Relaxed structures: Si0.3125Ge0.5625Sn0.125/Si0.90625Ge0.09375 on Ge(110)

Each layer is strained to the substrate's lattice, and an alloy is one quasirandom cell.

Bulk Si0.3125Ge0.5625Sn0.125, strained in its (110) plane (18 Ge, 10 Si and 4 Sn atoms), relaxed in r2SCAN+rVV10:
32
Lattice="7.9903 0 0 0 11.3 0 0 0 8.066" pbc="T T T"
Si 7.878 0.091 0.993
Ge 1.947 4.256 1.035
Si 6.034 4.254 1.039
Ge 7.951 5.672 1.035
Si 6.072 9.881 1.044
Ge 4.026 5.578 1.097
Sn 1.948 9.894 1.059
Ge 4.13 11.283 1.128
Ge 7.958 1.396 3.002
Si 4.03 1.493 2.954
Ge 1.985 2.791 3.001
Ge 6.008 2.851 2.992
Ge 4.029 7.085 3.039
Si 6.052 8.484 3.024
Ge 7.968 7.038 3.051
Si 1.96 8.354 3.093
Sn 4.023 11.208 4.931
Ge 7.948 0.015 5.045
Ge 1.932 4.246 5.006
Ge 6.049 4.244 5.002
Ge 4.013 5.573 4.958
Si 7.961 5.667 5.016
Ge 1.869 9.796 4.983
Si 6.117 9.78 5.024
Ge 7.931 7.021 7.036
Ge 1.886 8.451 6.986
Si 7.951 1.411 7.073
Sn 4.015 1.492 7.128
Ge 1.856 2.888 7.069
Ge 6.122 2.952 7.082
Sn 4.049 7.072 7.052
Si 6.108 8.581 7.077

A superlattice of the two layers (42 Ge, 78 Si and 8 Sn atoms), relaxed in r2SCAN:
128
Lattice="7.9903 0 0 0 11.3 0 0 0 31.3191" pbc="T T T"
Ge 4.119 0.097 0.973
Si 7.871 0.061 1.005
Ge 1.992 4.227 0.996
Si 5.992 4.224 0.982
Ge 4.025 5.64 1.021
Ge 7.956 5.629 0.976
Sn 1.982 9.91 1.056
Si 6.02 9.891 1.067
Si 4.026 1.511 2.891
Ge 7.952 1.399 2.993
Ge 1.985 2.807 2.995
Ge 6 2.872 2.976
Ge 7.959 7.026 3
Ge 4.023 7.091 3.016
Si 6.037 8.496 3.033
Si 1.957 8.363 3.086
Ge 4.01 5.576 4.935
Sn 4.024 11.204 4.864
Ge 7.944 0.029 5.043
Ge 1.924 4.256 4.998
Ge 6.053 4.254 4.992
Si 7.959 5.688 4.998
Ge 1.861 9.798 4.983
Si 6.122 9.781 5.027
Ge 7.932 7.031 7.027
Sn 4.049 7.079 7.033
Ge 1.887 8.464 6.997
Si 7.95 1.416 7.068
Sn 4.013 1.484 7.081
Ge 1.855 2.892 7.056
Ge 6.119 2.954 7.071
Si 6.108 8.588 7.073
Si 7.878 0.098 9.053
Ge 1.953 4.258 9.089
Si 6.035 4.259 9.096
Ge 4.029 5.586 9.148
Ge 7.955 5.675 9.092
Sn 1.948 9.901 9.147
Si 6.074 9.887 9.095
Ge 4.133 11.294 9.174
Si 4.039 1.501 11.011
Ge 7.958 1.405 11.057
Ge 1.991 2.794 11.055
Ge 6.011 2.87 11.059
Ge 7.968 7.04 11.115
Ge 4.035 7.089 11.096
Si 6.054 8.492 11.063
Si 1.964 8.356 11.185
Ge 4.012 5.592 13.029
Sn 4.03 11.222 13.002
Ge 7.958 0.016 13.091
Ge 6.054 4.248 13.09
Ge 1.942 4.252 13.054
Si 7.979 5.68 13.092
Ge 1.88 9.795 13.084
Si 6.122 9.779 13.054
Si 7.989 1.389 15.122
Ge 1.858 2.92 15.13
Ge 7.963 7.022 15.132
Sn 4.026 7.079 15.143
Si 6.111 8.559 15.082
Sn 3.993 1.469 15.24
Ge 6.13 2.913 15.156
Ge 1.89 8.542 15.167
Si -0.001 0.017 17.084
Si 1.951 4.272 17.122
Si 6.036 4.265 17.146
Si 7.985 5.657 17.14
Si 1.958 9.917 17.13
Si 6.036 9.892 17.059
Si 3.997 5.537 17.184
Si 4 11.175 17.224
Si 6.002 8.425 18.94
Si 0.001 1.436 18.984
Si 3.994 1.414 19.021
Si 1.989 2.793 18.979
Si 6 2.78 18.992
Si 0.003 7.083 19.016
Si 3.992 7.061 18.993
Si 1.989 8.449 18.99
Si 0.023 0.006 20.872
Si 3.97 0.014 20.919
Si 1.999 4.235 20.879
Si 5.99 4.228 20.877
Si 4 5.606 20.868
Si 7.984 5.61 20.885
Si 1.998 9.926 20.853
Ge 5.991 9.907 20.866
Si 0.003 1.426 22.786
Si 3.991 1.43 22.813
Si 1.997 2.81 22.792
Si 5.992 2.805 22.788
Ge 4.021 7.045 22.796
Si 7.965 7.039 22.787
Ge 1.968 8.469 22.774
Si 6.02 8.454 22.803
Si 1.991 4.245 24.69
Si 5.996 4.234 24.695
Si 3.995 5.599 24.718
Si 7.987 5.622 24.692
Si 1.992 9.923 24.695
Si 5.998 9.897 24.694
Si 3.996 11.282 24.693
Si 7.989 11.29 24.693
Si 0.003 1.432 26.584
Si 3.99 1.43 26.575
Si 1.992 2.81 26.582
Si 5.996 2.788 26.578
Si 0.004 7.074 26.576
Si 3.988 7.068 26.579
Si 5.992 8.434 26.574
Si 1.995 8.468 26.562
Si 5.998 4.243 28.449
Si 4.007 5.594 28.441
Si 1.991 9.929 28.432
Si 0.019 0.017 28.489
Si 3.972 0.008 28.466
Si 1.989 4.244 28.486
Si 7.974 5.622 28.463
Ge 5.996 9.917 28.498
Si 4.014 1.465 30.327
Ge 4.045 7.053 30.347
Ge 1.972 8.392 30.276
Si 7.965 1.449 30.395
Si 1.995 2.79 30.377
Si 5.989 2.84 30.361
Si 7.944 7.054 30.351
Si 6.021 8.483 30.446
